Relaxed point defects in NaPr9Si6O24S2 (P3)

Each is one defect in a periodic cell, named by the atoms that it adds and removes. Nearby atoms may have rearranged, and its site needn't be the most stable one. Unless it was free, the lattice is the bulk crystal's, which may come from another functional.

Pr in place of one O atom (Na2O47Pr19S4Si12, charge +2, atomic moments summing to 0.5 μB), loosely relaxed in r2SCAN:
84
Lattice="9.8649 0 0 4.9324 8.5432 0 0 0 13.9208" pbc="T T T"
S 4.905 2.858 0.086
O 12.434 5.12 0.343
O 8.032 3.802 0.371
O 9.119 8.326 0.414
Pr 6.132 5.028 1.592
Si 12.622 6.115 1.626
O 8.155 6.319 1.645
O 4.092 7.006 1.615
O 1.835 0.199 1.685
Pr 6.176 0.801 1.676
O 8.851 1.581 1.693
Pr 2.436 2.855 1.658
Si 8.758 3.187 1.709
O 10.197 3.986 1.727
O 11.217 6.973 1.651
Si 8.177 7.962 1.701
O 7.927 3.774 3
O 12.489 5.164 2.959
O 9.048 8.302 3.061
Pr 9.854 0.031 3.226
Pr 9.906 5.816 3.393
S 4.83 2.9 3.503
O 5.904 6.288 3.58
O 7.267 0.698 3.863
O 1.656 1.98 3.868
Si 6.66 6.347 5
Si 10.621 2.656 5.097
O 10.749 4.299 5.093
Pr 3.615 5.006 5.124
O 8.23 5.938 5.075
Pr 3.509 0.792 5.196
Pr 7.213 2.99 5.189
O 10.876 7.235 5.18
O 13.563 7.469 5.193
Si 12.118 8.263 5.161
O 6.487 7.903 5.522
O 5.89 5.301 5.996
O 7.247 0.754 6.45
O 1.599 2.118 6.455
Pr 9.664 0.507 6.872
S 4.727 2.744 6.947
Pr 9.885 5.78 6.885
O 12.456 5.218 7.235
O 9.069 8.258 7.319
O 8.104 3.696 7.354
Na 6.045 6.796 7.57
O 13.882 7.229 8.449
O 1.763 0.123 8.583
Si 12.666 6.149 8.567
O 8.023 6.285 8.578
Si 8.147 7.929 8.639
Pr 6.078 0.77 8.715
Pr 2.434 2.899 8.684
Si 8.854 3.229 8.736
O 10.254 4.09 8.684
O 11.209 6.897 8.702
O 9.107 1.644 8.805
Pr 6.135 4.441 8.826
O 2.96 5.096 9.801
O 9.011 8.282 9.971
O 8.111 3.812 10.074
Pr 9.773 5.801 10.399
Pr 9.843 0.021 10.496
S 4.859 2.726 10.576
O 5.775 6.016 10.722
O 7.274 0.572 10.786
O 1.719 1.994 10.757
O 10.687 4.253 12.027
Si 10.869 2.628 12.095
O 8.155 5.903 12.122
Si 6.605 6.397 12.086
O 10.745 7.2 12.097
Si 12.052 8.169 12.123
Pr 3.613 0.739 12.235
O 9.464 1.819 12.195
Pr 7.338 2.794 12.234
Pr 3.738 4.979 12.151
O 13.438 7.322 12.15
O 6.555 8.021 12.196
O 1.999 2.246 13.321
O 5.783 5.672 13.28
O 7.011 0.669 13.365
Pr 9.863 5.741 13.836
Na 9.797 0.079 13.867

Pr in place of one O atom (Na2O47Pr19S4Si12, charge +4, atomic moments summing to 0.5 μB), loosely relaxed in r2SCAN:
84
Lattice="9.8649 0 0 4.9324 8.5432 0 0 0 13.9208" pbc="T T T"
S 4.893 2.847 0.09
O 8.018 3.803 0.409
O 12.412 5.098 0.36
O 9.127 8.304 0.399
Pr 2.418 2.85 1.644
Pr 6.128 5.006 1.568
Si 12.614 6.104 1.632
O 8.144 6.318 1.645
O 4.095 6.978 1.589
O 1.843 0.218 1.685
Pr 6.184 0.809 1.668
O 8.833 1.578 1.703
Si 8.75 3.186 1.745
O 10.188 3.986 1.749
O 11.222 6.981 1.652
Si 8.176 7.961 1.683
O 12.474 5.179 2.985
O 9.061 8.297 3.039
O 7.935 3.768 3.055
Pr 14.772 8.53 3.17
Pr 9.896 5.838 3.375
S 4.765 2.87 3.529
O 5.892 6.275 3.538
O 7.28 0.771 3.899
O 1.566 1.959 3.877
Si 6.671 6.372 4.935
Si 10.767 2.722 5.131
O 10.681 4.319 5.113
Pr 3.661 5.037 5.11
O 8.255 6.058 5.082
Pr 3.593 0.668 5.184
Pr 7.095 3.022 5.203
O 10.814 7.332 5.184
O 13.536 7.48 5.177
Si 12.106 8.297 5.162
O 6.46 7.933 5.45
O 5.924 5.301 5.931
O 7.269 0.755 6.483
O 1.531 2.11 6.497
Pr 9.644 0.437 6.893
Pr 9.898 5.829 6.899
S 4.726 2.749 7.016
O 12.404 5.217 7.185
O 7.947 3.648 7.407
Na 6.225 6.819 7.435
O 9.095 8.236 7.352
O 4.153 7.101 8.371
Si 12.715 6.112 8.521
O 1.777 0.129 8.584
O 8.026 6.297 8.626
Pr 6.12 0.714 8.725
Pr 2.412 2.891 8.705
Si 8.807 3.222 8.727
O 10.195 4.09 8.678
O 11.288 6.912 8.719
Si 8.163 7.947 8.68
O 9.053 1.628 8.785
Pr 6.056 4.613 8.94
O 3.051 5.051 9.741
O 7.974 3.741 10.036
O 9.055 8.306 9.984
Pr 9.778 5.803 10.414
Pr 9.861 0.029 10.517
S 4.93 2.724 10.557
O 5.784 6.074 10.718
O 7.299 0.538 10.766
O 1.733 1.99 10.758
O 10.697 4.255 12.002
Si 10.875 2.632 12.091
O 8.152 5.87 12.109
Si 6.616 6.405 12.105
O 10.765 7.171 12.089
Si 12.063 8.151 12.118
O 9.471 1.823 12.186
Pr 3.707 4.975 12.186
O 13.455 7.312 12.157
O 6.575 8.024 12.229
Pr 3.629 0.751 12.26
Pr 7.343 2.793 12.281
O 7.003 0.663 13.348
O 2.012 2.266 13.311
O 5.778 5.639 13.256
Na 9.781 0.09 13.85
Pr 9.86 5.733 13.842

Pr in place of one O atom (Na2O47Pr19S4Si12, charge -2, atomic moments summing to 0.6 μB), loosely relaxed in r2SCAN:
84
Lattice="9.8649 0 0 4.9324 8.5432 0 0 0 13.9208" pbc="T T T"
O 8.218 3.81 0.002
S 4.818 2.925 0.078
O 12.463 5.061 0.438
O 8.997 8.275 0.401
Si 8.205 2.28 0.731
O 9.654 1.69 1.34
Pr 5.96 0.81 1.631
O 4.14 6.968 1.631
O 11.274 7.005 1.596
Pr 2.161 2.789 1.662
Pr 6.315 4.751 1.746
Si 12.653 6.109 1.688
O 8.158 6.239 1.688
Si 8.141 7.865 1.715
O 1.803 0.054 1.783
O 10.269 4.234 1.93
O 9.043 8.26 3.038
O 12.539 5.287 3.096
Pr 8.951 2.775 3.299
Pr 4.986 8.337 3.348
Pr 9.963 5.939 3.457
S 4.73 2.802 3.597
O 7.401 0.612 3.804
O 5.868 6.051 3.785
O 1.559 1.967 3.929
O 10.798 4.234 5.209
Pr 3.701 5.005 5.193
O 8.3 6.342 5.248
Si 6.678 6.428 5.162
O 10.864 7.289 5.234
Si 12.175 8.249 5.182
Pr 3.61 0.613 5.267
O 13.529 7.356 5.254
O 6.433 8.037 5.319
Si 10.893 2.595 5.362
Pr 6.995 2.968 5.519
O 9.392 2.002 5.553
O 5.964 5.472 6.269
O 7.09 0.702 6.453
O 2.045 2.108 6.497
Pr 9.907 5.756 6.904
Na 9.791 0.142 6.993
S 4.84 2.838 7.157
O 12.472 5.092 7.319
O 9.144 8.294 7.428
O 7.993 3.865 7.46
Pr 6.205 0.709 8.641
Si 12.682 6.04 8.636
O 4.18 6.899 8.61
O 11.262 6.877 8.648
O 1.857 0.115 8.729
O 8.855 1.576 8.718
Pr 2.48 2.818 8.723
Si 8.783 3.174 8.713
O 10.241 3.939 8.658
Pr 6.131 5.04 8.695
O 8.162 6.297 8.678
Si 8.219 7.935 8.736
O 12.606 5.051 9.937
O 8.022 3.793 10.029
O 9.16 8.274 10.04
S 4.911 2.868 10.423
Pr 9.868 5.647 10.415
Pr 4.955 8.537 10.398
O 7.356 0.283 10.623
O 1.785 1.944 10.778
O 5.802 6.077 10.802
O 9.424 1.741 12.005
O 11.203 6.616 12.026
Si 12.028 8.005 12.02
Si 10.846 2.509 12.09
Pr 7.22 2.64 12.068
O 10.664 4.111 12.073
O 8.268 6.037 12.086
Si 6.695 6.436 12.148
Pr 3.704 0.785 12.236
O 6.621 8.059 12.188
Pr 3.707 5.123 12.255
O 13.542 7.502 12.376
O 6.193 0.507 12.857
O 1.94 2.107 13.332
O 5.896 5.702 13.345
Pr 9.886 5.561 13.913
Na 5.133 8.419 13.917

Pr in place of one S atom (Na2O48Pr19S3Si12, charge +1), loosely relaxed in r2SCAN:
84
Lattice="9.8649 0 0 4.9324 8.5432 0 0 0 13.9208" pbc="T T T"
Na 4.932 8.539 0.078
O 2.949 4.848 0.441
O 4.181 0.159 0.46
O 7.653 3.545 0.456
O 8.257 6.394 1.442
O 10.076 3.945 1.46
O 11.288 6.755 1.459
Si 8.653 3.121 1.685
Si 12.706 5.92 1.677
Si 8.25 8.036 1.684
O 1.827 0.097 1.807
Pr 6.371 0.607 1.776
O 8.868 1.526 1.808
Pr 2.275 2.716 1.771
Pr 6.172 5.221 1.784
O 4.117 6.9 1.799
O 8.069 3.838 3.047
O 12.376 5.056 3.038
O 9.159 8.178 3.05
S 4.934 2.852 3.066
Pr 9.866 5.699 3.359
Pr 4.938 8.537 3.528
O 7.321 0.538 3.933
O 1.741 1.931 3.93
O 5.74 6.067 3.932
O 10.577 4.155 5.116
O 8.181 5.855 5.119
O 10.854 7.071 5.119
Pr 3.65 0.78 5.17
Si 10.839 2.555 5.239
Pr 7.354 2.769 5.171
Pr 3.785 4.993 5.17
Si 6.662 6.419 5.242
Si 12.101 8.106 5.243
O 9.444 1.731 5.293
O 13.513 7.312 5.295
O 6.641 8.039 5.3
O 1.986 2.197 6.447
O 5.846 5.715 6.448
O 6.974 0.62 6.451
Pr 9.866 5.696 6.821
Na 0.001 0.004 7.031
S 4.935 2.842 6.996
O 8.039 3.7 7.253
O 12.514 5.1 7.259
O 9.057 8.271 7.252
Si 8.806 3.124 8.573
O 10.244 3.926 8.568
Si 12.628 6.058 8.575
O 8.143 6.253 8.569
O 11.217 6.905 8.565
Si 8.171 7.9 8.571
O 1.818 0.082 8.713
Pr 6.201 0.738 8.653
O 8.89 1.53 8.717
Pr 2.486 2.803 8.652
Pr 6.119 4.991 8.652
O 4.101 6.927 8.716
O 8.032 3.825 9.849
O 12.402 5.043 9.855
O 9.161 8.218 9.852
Pr 9.868 5.699 10.283
Pr 4.932 8.538 10.442
S 4.934 2.851 10.714
O 7.341 0.566 10.776
O 1.742 1.902 10.769
O 5.719 6.077 10.773
Pr 3.637 0.544 12.007
Pr 7.582 2.875 12.005
Pr 3.587 5.134 11.999
O 10.698 4.165 12.055
O 8.128 5.733 12.063
O 10.76 7.198 12.064
Si 11.017 2.549 12.158
Si 6.57 6.265 12.165
Si 12.01 8.271 12.162
O 9.631 1.733 12.385
O 13.401 7.464 12.379
O 6.56 7.872 12.39
O 6.741 0.867 13.284
O 2.315 2.285 13.275
O 5.758 5.385 13.278
Pr 9.88 5.694 13.753
Pr 4.933 2.832 13.853

Pr in place of one S atom (Na2O48Pr19S3Si12, charge +3, atomic moments summing to 1.3 μB), loosely relaxed in r2SCAN:
84
Lattice="9.8649 0 0 4.9324 8.5432 0 0 0 13.9208" pbc="T T T"
Na 4.933 8.539 0.077
O 4.192 0.279 0.504
O 7.54 3.497 0.501
O 3.044 4.782 0.486
O 10.033 3.923 1.405
O 8.261 6.44 1.398
O 11.322 6.732 1.414
Si 8.608 3.114 1.694
Si 12.732 5.892 1.689
Si 8.264 8.077 1.693
O 1.835 0.124 1.816
Pr 6.416 0.546 1.787
O 8.837 1.521 1.815
Pr 2.19 2.713 1.783
Pr 6.203 5.294 1.787
O 4.138 6.879 1.807
S 4.934 2.848 3.002
O 8.058 3.866 3.047
O 12.36 5.032 3.037
O 9.188 8.178 3.049
Pr 9.87 5.696 3.374
Pr 4.934 8.541 3.556
O 7.307 0.521 3.913
O 1.735 1.95 3.912
O 5.762 6.067 3.911
O 10.578 4.161 5.116
O 8.188 5.857 5.116
O 10.85 7.065 5.119
Pr 3.661 0.762 5.202
Si 10.839 2.562 5.235
Pr 7.368 2.786 5.2
Pr 3.763 4.987 5.198
Si 6.669 6.417 5.237
Si 12.095 8.101 5.238
O 9.443 1.737 5.289
O 13.509 7.308 5.293
O 6.644 8.038 5.298
O 6.971 0.627 6.433
O 1.992 2.19 6.433
O 5.84 5.708 6.429
Pr 9.866 5.693 6.822
Na 0.002 0.002 7.024
S 4.932 2.842 7.009
O 8.041 3.706 7.266
O 12.506 5.1 7.271
O 9.062 8.266 7.267
Pr 6.211 0.739 8.627
Pr 2.471 2.795 8.627
Si 8.81 3.116 8.576
O 10.246 3.922 8.58
Pr 6.122 5.004 8.626
Si 12.63 6.066 8.577
O 8.142 6.25 8.58
O 11.216 6.911 8.578
Si 8.163 7.896 8.576
O 1.809 0.078 8.71
O 8.896 1.522 8.712
O 4.104 6.935 8.712
O 8.039 3.8 9.869
O 12.419 5.061 9.872
O 9.14 8.221 9.871
Pr 9.867 5.694 10.267
Pr 4.935 8.542 10.406
O 7.345 0.601 10.781
O 1.771 1.881 10.775
S 4.932 2.847 10.765
O 5.687 6.063 10.777
Pr 3.605 0.485 11.992
Pr 7.643 2.877 11.991
Pr 3.56 5.174 11.99
Si 11.065 2.564 12.15
O 10.782 4.19 12.064
O 8.113 5.653 12.073
O 10.706 7.245 12.07
Si 6.562 6.219 12.153
Si 11.974 8.301 12.151
O 9.662 1.781 12.405
O 13.352 7.471 12.395
O 6.582 7.825 12.405
O 6.691 0.918 13.259
O 2.383 2.29 13.255
O 5.734 5.328 13.257
Pr 9.88 5.692 13.732
Pr 4.933 2.851 13.86

Pr in place of one S atom (Na2O48Pr19S3Si12, charge +5), loosely relaxed in r2SCAN:
84
Lattice="9.8649 0 0 4.9324 8.5432 0 0 0 13.9208" pbc="T T T"
Na 4.933 8.537 0.08
O 4.227 0.388 0.507
O 7.422 3.465 0.507
O 3.126 4.697 0.492
O 9.956 3.926 1.37
O 8.299 6.505 1.368
O 11.358 6.666 1.382
Si 8.531 3.117 1.686
Si 12.766 5.824 1.684
Si 8.306 8.143 1.686
O 1.854 0.137 1.814
Pr 6.5 0.433 1.802
O 8.818 1.531 1.816
Pr 2.049 2.695 1.798
Pr 6.256 5.42 1.804
O 4.139 6.857 1.809
S 4.928 2.857 2.757
O 8.006 3.901 3.028
O 12.351 4.972 3.022
O 9.245 8.21 3.029
Pr 9.869 5.698 3.383
Pr 4.934 8.54 3.585
O 7.295 0.539 3.922
O 1.752 1.953 3.921
O 5.753 6.048 3.922
O 10.582 4.162 5.109
O 8.184 5.85 5.109
O 10.844 7.075 5.11
Pr 3.657 0.732 5.219
Si 10.845 2.566 5.245
Pr 7.397 2.803 5.219
Pr 3.738 5.007 5.216
Si 6.666 6.409 5.247
Si 12.087 8.108 5.247
O 9.449 1.739 5.278
O 13.502 7.315 5.279
O 6.643 8.031 5.285
O 6.979 0.636 6.44
O 1.995 2.181 6.438
O 5.829 5.714 6.437
Pr 9.866 5.695 6.819
Na 0.002 0.001 7.022
S 4.932 2.843 7.016
O 8.049 3.711 7.264
O 12.497 5.104 7.267
O 9.062 8.254 7.262
Pr 6.226 0.728 8.618
Pr 2.457 2.785 8.618
Si 8.817 3.113 8.568
O 10.249 3.925 8.588
Pr 6.123 5.021 8.617
Si 12.631 6.071 8.569
O 8.144 6.247 8.59
O 11.214 6.91 8.587
Si 8.16 7.893 8.567
O 1.804 0.068 8.717
O 8.91 1.521 8.719
O 4.1 6.944 8.719
O 8.037 3.793 9.861
O 12.428 5.058 9.863
O 9.139 8.229 9.861
Pr 9.869 5.694 10.248
Pr 4.935 8.54 10.381
O 7.356 0.654 10.798
O 1.815 1.849 10.795
O 5.636 6.038 10.797
S 4.935 2.845 10.955
Pr 3.544 0.376 11.963
Pr 7.77 2.877 11.965
Pr 3.493 5.283 11.965
O 10.852 4.198 12.071
O 8.083 5.588 12.081
O 10.669 7.3 12.075
Si 11.147 2.572 12.162
Si 6.526 6.143 12.165
Si 11.931 8.367 12.161
O 13.3 7.53 12.444
O 9.742 1.801 12.458
O 6.558 7.746 12.455
O 6.631 1.007 13.258
O 2.497 2.3 13.252
O 5.683 5.228 13.257
Pr 9.879 5.696 13.712
Pr 4.934 2.844 13.836

Pr in place of one S atom (Na2O48Pr19S3Si12, charge -1), loosely relaxed in r2SCAN:
84
Lattice="9.8649 0 0 4.9324 8.5432 0 0 0 13.9208" pbc="T T T"
Pr 9.878 5.738 0.003
S 4.812 2.859 0.313
O 8.099 3.968 0.313
O 12.394 5.11 0.342
O 9.148 8.161 0.319
O 1.845 0.133 1.548
Pr 6.338 0.755 1.522
Pr 2.128 2.678 1.47
O 9.074 1.582 1.615
Pr 6.223 5.029 1.569
Si 8.541 3.143 1.748
O 10.117 3.99 1.654
Si 12.709 5.914 1.746
O 4.218 6.779 1.73
Si 8.256 8.035 1.7
O 8.254 6.415 1.947
O 11.342 6.816 1.91
O 4.184 0.208 2.884
O 2.815 4.802 2.961
Pr 9.873 0.063 3.231
O 8.322 3.872 3.237
Pr 4.751 2.796 3.38
Pr 9.954 5.559 3.484
O 6.797 0.868 3.943
O 1.987 2.023 3.853
O 5.822 5.162 4.064
O 6.623 7.692 4.578
O 13.33 7.437 4.724
O 9.536 1.719 4.986
Si 6.609 6.157 5.107
Si 11.974 8.268 5.089
Si 10.962 2.485 5.15
Pr 7.489 2.92 5.237
O 10.721 7.203 5.205
Pr 3.579 0.477 5.264
O 10.815 4.119 5.276
Pr 3.607 5.127 5.318
O 8.172 5.704 5.295
O 7.242 0.543 6.474
O 1.837 1.862 6.456
O 5.735 6.057 6.476
S 4.887 2.836 6.597
Na 9.74 0.035 6.924
Pr 9.878 5.705 6.952
O 7.91 3.754 7.478
O 12.474 5.011 7.48
O 9.156 8.283 7.458
Pr 2.435 2.752 8.55
Pr 6.238 0.737 8.562
O 10.21 3.937 8.615
Pr 6.1 5.058 8.574
O 1.833 0.065 8.688
O 8.874 1.544 8.672
Si 8.771 3.14 8.729
O 8.17 6.254 8.657
O 4.088 6.912 8.683
O 11.208 6.888 8.657
Si 8.197 7.899 8.732
Si 12.614 6.041 8.751
O 8.079 3.745 10.085
O 12.453 5.116 10.086
O 9.087 8.241 10.061
Pr 9.856 0.005 10.34
S 4.925 2.856 10.381
Pr 9.871 5.702 10.421
O 7.322 0.364 10.602
O 1.531 2.053 10.574
O 5.868 6.129 10.646
Si 10.803 2.578 11.996
Si 6.67 6.435 12.036
Si 12.094 8.125 12.02
O 10.538 4.177 12.118
O 8.206 5.914 12.096
O 10.856 7.078 12.099
Pr 3.75 0.711 12.211
O 9.421 1.747 12.197
Pr 7.373 2.932 12.24
Pr 3.713 4.972 12.231
O 13.508 7.346 12.226
O 6.631 8.054 12.183
O 6.868 0.766 13.096
O 2.096 2.201 13.063
O 5.824 5.611 13.153
Na 4.968 8.523 13.819

Pr in place of one S atom (Na2O48Pr19S3Si12, charge -3), loosely relaxed in r2SCAN:
84
Lattice="9.8649 0 0 4.9324 8.5432 0 0 0 13.9208" pbc="T T T"
S 4.922 2.854 0.047
O 12.402 5.144 0.246
O 8.06 3.781 0.411
O 9.218 8.147 0.363
Pr 2.292 2.707 1.367
Pr 6.299 0.655 1.512
O 1.87 0.162 1.551
O 4.121 6.987 1.588
Si 12.779 5.919 1.661
O 8.126 6.311 1.653
Si 8.228 7.961 1.685
O 8.902 1.603 1.757
Si 8.752 3.209 1.79
O 10.2 4.023 1.783
Pr 6.078 4.955 1.77
O 11.351 6.665 1.99
O 3.343 4.703 2.699
O 8.052 3.896 3.102
O 9.046 8.208 3.084
Pr 0.072 0.029 3.32
Pr 4.593 2.332 3.455
Pr 9.658 5.807 3.493
O 1.87 2.051 3.756
O 5.829 6.186 3.805
O 6.8 0.785 3.873
O 13.305 7.395 4.737
O 9.445 1.861 4.911
Si 10.868 2.636 5.032
O 10.727 4.271 5.045
Si 11.951 8.224 5.076
Pr 3.811 4.989 5.188
Si 6.553 6.504 5.231
O 10.7 7.192 5.223
Pr 7.26 2.85 5.254
O 8.088 5.969 5.321
O 6.425 8.121 5.267
Pr 3.465 0.752 5.608
O 7.224 0.542 6.448
O 1.704 2.191 6.442
O 5.697 5.903 6.464
Na 9.702 0.189 6.86
Pr 9.915 5.695 6.918
S 4.923 2.897 6.962
O 8.007 3.758 7.396
O 12.453 5.088 7.364
O 9.237 8.115 7.481
O 1.877 0.03 8.629
Pr 6.203 0.734 8.579
Pr 2.519 2.847 8.568
Pr 6.118 4.958 8.602
O 8.906 1.533 8.658
Si 8.799 3.13 8.686
O 10.219 3.958 8.656
Si 12.645 6.025 8.693
O 8.169 6.2 8.713
O 4.122 6.899 8.688
O 11.236 6.863 8.708
Si 8.225 7.841 8.745
O 8.044 3.698 10.028
O 12.527 5.04 10.004
O 9.104 8.184 10.078
Pr 4.963 8.528 10.302
S 4.968 2.744 10.44
Pr 9.88 5.655 10.419
O 7.333 0.39 10.622
O 1.559 2.025 10.557
O 5.842 5.997 10.748
Si 10.819 2.517 11.977
Si 12.132 8.085 12.005
O 10.484 4.102 12.119
O 8.205 5.812 12.128
Si 6.686 6.395 12.1
O 10.876 7.051 12.092
O 13.545 7.303 12.131
O 6.698 8.021 12.112
Pr 3.809 0.706 12.206
O 9.46 1.654 12.186
Pr 7.398 2.838 12.217
Pr 3.861 4.932 12.172
O 2.116 2.148 13.039
O 6.95 0.68 13.134
O 5.839 5.733 13.307
Na 4.983 8.392 13.827
Pr 9.897 5.683 13.915

Pr in place of one S atom (Na2O48Pr19S3Si12, charge +2, atomic moments summing to 0.6 μB), loosely relaxed in r2SCAN:
84
Lattice="9.8649 0 0 4.9324 8.5432 0 0 0 13.9208" pbc="T T T"
Na 14.791 8.536 0.078
O 2.947 4.833 0.441
O 4.17 0.277 0.506
O 7.594 3.522 0.492
O 10.059 3.931 1.436
O 8.271 6.429 1.398
O 11.297 6.756 1.443
Si 8.634 3.12 1.698
Si 12.711 5.913 1.675
Si 8.252 8.064 1.692
O 1.821 0.102 1.818
Pr 6.395 0.593 1.783
O 8.851 1.526 1.82
Pr 2.227 2.718 1.775
Pr 6.202 5.268 1.785
O 4.137 6.873 1.796
O 12.372 5.038 3.027
S 4.939 2.848 3.062
O 8.066 3.862 3.052
O 9.162 8.175 3.057
Pr 9.874 5.705 3.369
Pr -0.001 -0.001 3.545
O 7.321 0.539 3.931
O 1.745 1.943 3.916
O 5.756 6.064 3.915
O 10.59 4.163 5.11
O 8.186 5.863 5.117
O 10.856 7.071 5.119
Pr 3.654 0.768 5.193
Si 10.845 2.563 5.232
Pr 7.363 2.773 5.189
Pr 3.767 4.987 5.185
Si 6.665 6.419 5.238
Si 12.102 8.106 5.241
O 9.449 1.741 5.291
O 13.513 7.308 5.294
O 6.639 8.04 5.299
O 6.979 0.62 6.449
O 1.993 2.196 6.436
O 5.842 5.71 6.433
Pr 9.867 5.691 6.817
Na 9.865 0.003 7.03
S 4.933 2.841 7.002
O 8.037 3.7 7.26
O 12.504 5.102 7.261
O 9.059 8.269 7.266
Pr 6.206 0.737 8.64
Pr 2.472 2.798 8.635
Si 8.803 3.115 8.575
O 10.24 3.919 8.571
Pr 6.124 4.997 8.634
Si 12.622 6.057 8.577
O 8.145 6.249 8.573
O 11.212 6.907 8.574
Si 8.163 7.896 8.577
O 1.807 0.072 8.706
O 8.887 1.522 8.717
O 4.096 6.925 8.719
O 8.031 3.807 9.861
O 12.4 5.04 9.858
O 9.139 8.221 9.871
Pr 9.864 5.691 10.275
Pr 4.933 8.532 10.422
S 4.934 2.848 10.716
O 7.338 0.589 10.785
O 1.764 1.88 10.771
O 5.716 6.069 10.77
Pr 3.62 0.513 12.006
Pr 7.617 2.875 12.002
O 10.74 4.169 12.048
Pr 3.575 5.141 11.992
Si 11.038 2.549 12.146
O 8.13 5.678 12.071
O 10.726 7.23 12.073
Si 6.578 6.236 12.155
Si 11.996 8.285 12.162
O 9.642 1.753 12.387
O 13.381 7.465 12.384
O 6.585 7.843 12.401
O 6.73 0.887 13.282
O 2.341 2.278 13.261
O 5.755 5.345 13.258
Pr 9.907 5.681 13.739
Pr 4.936 2.868 13.849

Pr in place of one S atom (Na2O48Pr19S3Si12, charge +4, atomic moments summing to 0.6 μB), loosely relaxed in r2SCAN:
84
Lattice="9.8649 0 0 4.9324 8.5432 0 0 0 13.9208" pbc="T T T"
Na 14.771 8.534 0.084
O 4.191 0.391 0.512
O 7.481 3.491 0.518
O 3.07 4.749 0.494
O 10.008 3.926 1.389
O 8.306 6.494 1.365
O 11.348 6.728 1.389
Si 8.578 3.128 1.698
Si 12.75 5.879 1.684
Si 8.288 8.129 1.687
O 1.837 0.117 1.819
Pr 6.448 0.538 1.791
O 8.826 1.537 1.826
Pr 2.138 2.715 1.792
Pr 6.264 5.404 1.808
O 4.159 6.866 1.804
S 4.936 2.891 2.895
O 8.046 3.909 3.041
O 12.352 5.03 3.032
O 9.216 8.214 3.036
Pr 9.888 5.715 3.378
Pr 9.862 0.011 3.574
O 7.303 0.539 3.921
O 1.745 1.957 3.911
O 5.767 6.071 3.916
O 10.594 4.171 5.108
O 8.193 5.873 5.112
O 10.846 7.082 5.12
Pr 3.66 0.751 5.214
Si 10.846 2.573 5.235
Pr 7.381 2.798 5.206
Pr 3.748 5.001 5.203
Si 6.673 6.424 5.246
Si 12.093 8.113 5.244
O 9.448 1.752 5.281
O 13.507 7.316 5.287
O 6.641 8.045 5.298
O 6.978 0.637 6.44
O 1.996 2.19 6.432
O 5.839 5.71 6.429
Pr 9.87 5.691 6.819
Na 9.863 0.004 7.024
S 4.93 2.842 7.011
O 8.042 3.704 7.263
O 12.496 5.1 7.265
O 9.059 8.26 7.267
Pr 6.216 0.729 8.625
Pr 2.457 2.783 8.622
Si 8.81 3.107 8.57
O 10.244 3.915 8.582
Pr 6.122 5.005 8.618
Si 12.628 6.059 8.574
O 8.144 6.24 8.58
O 11.214 6.905 8.587
Si 8.153 7.886 8.568
O 1.795 0.056 8.71
O 8.895 1.514 8.715
O 4.102 6.926 8.714
O 8.035 3.789 9.864
O 12.421 5.045 9.864
O 9.124 8.216 9.867
Pr 9.867 5.682 10.257
Pr 14.782 8.521 10.393
O 7.357 0.606 10.786
O 1.782 1.842 10.783
O 5.665 6.025 10.791
S 4.937 2.811 10.854
Pr 3.543 0.398 11.969
Pr 7.703 2.865 11.975
Pr 3.534 5.174 11.98
O 10.817 4.179 12.058
O 8.104 5.624 12.082
O 10.663 7.279 12.07
Si 11.098 2.552 12.152
Si 6.543 6.163 12.163
Si 11.951 8.314 12.154
O 9.693 1.78 12.435
O 13.313 7.463 12.416
O 6.552 7.769 12.438
O 2.438 2.284 13.244
O 6.668 0.949 13.252
O 5.72 5.248 13.263
Pr 9.909 5.681 13.717
Pr 4.951 2.851 13.857

Pr in place of one Na atom (NaO48Pr19S4Si12, charge +2), relaxed in r2SCAN:
84
Lattice="9.8649 0 0 4.9324 8.5432 0 0 0 13.9208" pbc="T T T"
O 8.041 3.68 0.355
O 12.527 5.116 0.357
O 9.036 8.282 0.356
Pr 6.129 0.724 1.711
O 9.041 1.522 1.689
Pr 2.504 2.871 1.712
Si 8.828 3.124 1.683
O 10.243 3.967 1.682
Pr 6.175 4.942 1.71
Si 12.615 6.078 1.682
O 8.184 6.232 1.682
O 11.18 6.884 1.681
O 13.894 7.066 1.688
Si 8.161 7.878 1.684
O 6.666 8.491 1.69
O 8.009 3.678 2.985
O 12.547 5.091 2.983
O 9.05 8.312 2.986
Pr 9.868 5.695 3.441
Pr 0.002 -0.001 3.54
S 4.934 2.847 3.463
O 7.269 0.521 3.8
O 1.745 1.987 3.797
O 5.786 6.04 3.795
O 10.654 4.185 5.136
O 8.169 5.776 5.133
O 10.784 7.129 5.135
Pr 3.681 0.765 5.224
O 9.475 1.763 5.231
Si 10.885 2.571 5.156
Pr 7.358 2.802 5.222
Pr 3.759 4.971 5.222
Si 6.654 6.375 5.155
O 13.467 7.32 5.228
O 6.654 7.999 5.237
Si 12.064 8.139 5.156
O 6.972 0.661 6.368
O 2.026 2.176 6.365
O 5.812 5.691 6.362
Na 9.866 0.007 6.93
Pr 9.866 5.695 6.891
S 4.936 2.842 7.007
O 8.025 3.745 7.346
O 12.481 5.067 7.349
O 9.103 8.262 7.346
Pr 6.18 0.739 8.617
Pr 2.494 2.82 8.617
O 10.232 3.918 8.649
Pr 6.136 4.973 8.617
O 8.146 6.266 8.649
O 11.229 6.897 8.647
O 1.834 0.122 8.683
O 8.85 1.522 8.683
Si 8.786 3.131 8.659
Si 12.631 6.037 8.659
O 4.129 6.894 8.678
Si 8.189 7.912 8.66
O 8.03 3.75 9.983
O 12.472 5.072 9.983
O 9.106 8.254 9.984
Pr 4.936 8.539 10.23
S 4.937 2.846 10.391
Pr 9.869 5.694 10.385
O 7.169 0.593 10.844
O 1.867 2.037 10.846
O 5.77 5.912 10.842
Pr 3.679 0.773 12.106
O 9.473 1.697 12.085
Si 10.874 2.549 12.131
Pr 7.357 2.794 12.106
O 10.617 4.148 12.139
Pr 3.766 4.975 12.106
O 8.155 5.819 12.138
Si 6.643 6.395 12.13
O 10.833 7.114 12.139
O 13.523 7.351 12.089
O 6.605 8.034 12.088
Si 12.085 8.139 12.131
O 7.223 0.551 13.459
O 1.795 2.011 13.463
O 5.781 5.98 13.459
Pr 0.004 0.001 13.889
S 4.935 2.846 13.869
Pr 9.867 5.693 13.853
